Relaxed point defects in SrTaO3 (Pm-3m)

Each is one defect in a periodic cell, named by the atoms that it adds and removes. Nearby atoms may have rearranged, and its site needn't be the most stable one. Unless it was free, the lattice is the bulk crystal's, which may come from another functional.

One interstitial Br atom (BrO48Sr16Ta16), relaxed in r2SCAN with the lattice free:
81
Lattice="8.0417 8.0359 0.0214 0.0096 -8.0243 8.188 16.1219 -16.068 16.3759" pbc="T T T"
Ta 2.007 -1.992 2.079
O 4.021 1.841 2.12
Ta 6.018 2.04 2.116
O 8.049 5.895 2.117
Sr 7.872 -0.026 4.028
Sr 0.097 -4.045 4.143
Sr 4.007 -3.994 4.142
O 6.011 -1.996 4.148
O 2.068 -4.044 5.854
Ta 10.092 1.695 5.869
O 8.074 1.877 5.863
Ta 10.067 -1.745 6.144
O 12.074 1.836 6.146
Ta 6.04 -5.999 6.162
O 6.024 -3.984 6.21
Ta 6.042 -1.963 6.191
O 8.06 -1.879 6.171
O 10.053 0.071 7.185
Sr 8.076 -7.98 8.211
O 6.067 -6.001 8.23
O 9.941 -5.978 8.25
Sr 8.156 -3.952 8.196
Sr 11.947 -3.946 8.207
O 14.022 -1.893 8.242
Sr 4.138 -8.005 8.296
O 10.056 -2.187 8.251
O 12.118 -6.152 10.081
O 9.959 -8.056 10.188
Ta 10.088 -6.033 10.232
O 13.952 -3.983 10.24
Ta 10.076 -10.107 10.305
Ta 6.014 -10.003 10.295
O 4.014 -9.874 10.292
O 6.161 -7.997 10.282
Ta 14.141 -5.986 10.291
O 10.206 -4.003 10.273
O 16.092 -2.117 10.323
O 8.062 -5.898 10.362
Sr 12.291 -8.014 12.192
O 10.262 -5.812 12.177
O 14.108 -10.043 12.33
O 13.986 -5.945 12.332
Sr 8.124 -11.983 12.414
Sr 12.055 -11.981 12.433
O 10.065 -10.326 12.352
Sr 16.156 -8.049 12.401
O 18.279 -6.104 12.51
O 10.091 -8.079 13.113
O 8.077 -13.979 14.311
O 12.078 -9.862 14.35
O 14.224 -7.989 14.337
Ta 10.098 -14.027 14.441
Ta 14.142 -14.042 14.368
O 10.108 -11.969 14.432
O 14.074 -12.017 14.404
O 16.113 -10.074 14.391
Ta 18.121 -10.114 14.388
Ta 14.088 -9.984 14.36
O 18.101 -8.048 14.517
O 12.119 -14.036 14.579
Sr 12.06 -16.066 16.394
O 14.365 -14.049 16.421
Br 17.935 -13.452 16.366
O 18.123 -10.166 16.442
O 22.187 -9.996 16.442
Sr 16.027 -16.116 16.504
Sr 20.378 -11.852 16.462
Sr 15.713 -11.738 16.461
O 12.104 -17.937 18.447
Ta 14.13 -18.062 18.487
O 17.977 -16.075 18.514
O 14.259 -16.041 18.518
O 22.025 -12.029 18.48
O 18.326 -12.062 18.729
Ta 18.158 -14.08 18.759
O 16.138 -13.933 18.794
O 18.133 -17.975 20.522
O 22.037 -14.02 20.535
Sr 20.137 -16.086 20.592
O 20.142 -18.056 22.601
O 22.101 -16.034 22.568
